Relaxed crystal structures

La4CuO7 (C2/m), relaxed in r2SCAN:
{"group": "C2/m", "cell": {"a": 13.371, "b": 4.047, "c": 9.22, "beta": 133.11}, "sites": [["La", "4i", 0.2551, 0, 0.8481], ["La", "4i", 0.4176, 0, 0.6185], ["Cu", "2a", 0, 0, 0], ["O", "2b", 0, 0.5, 0], ["O", "4i", 0.0823, 0, 0.8941], ["O", "4i", 0.2046, 0, 0.5559], ["O", "4i", 0.3669, 0, 0.2988]]}

La4Tc3O12 (R-3), relaxed in r2SCAN:
{"group": "R-3", "cell": {"a": 5.666, "c": 26.118}, "sites": [["La", "6c", 0, 0, 0.2844], ["La", "6c", 0, 0, 0.1354], ["Tc", "3a", 0, 0, 0], ["Tc", "6c", 0, 0, 0.4208], ["O", "18f", 0.2356, 0.3327, 0.0418], ["O", "18f", 0.4309, 0.0122, 0.1223]]}

La2Tc3O9 (P-3m1), relaxed in r2SCAN:
{"group": "P-3m1", "cell": {"a": 5.565, "c": 6.782}, "sites": [["La", "2d", "1/3", "2/3", 0.6777], ["Tc", "1b", 0, 0, 0.5], ["Tc", "2d", "1/3", "2/3", 0.1607], ["O", "3e", 0.5, 0, 0], ["O", "6i", 0.1747, 0.8253, 0.3489]]}

LaCuTc2O6 (R32), relaxed in r2SCAN:
{"group": "R32", "cell": {"a": 5.447, "c": 13.605}, "sites": [["La", "3a", 0, 0, 0], ["Cu", "3b", 0, 0, 0.5], ["Tc", "6c", 0, 0, 0.249], ["O", "9d", 0.5723, 0, 0], ["O", "9e", 0.3903, 0, 0.5]]}
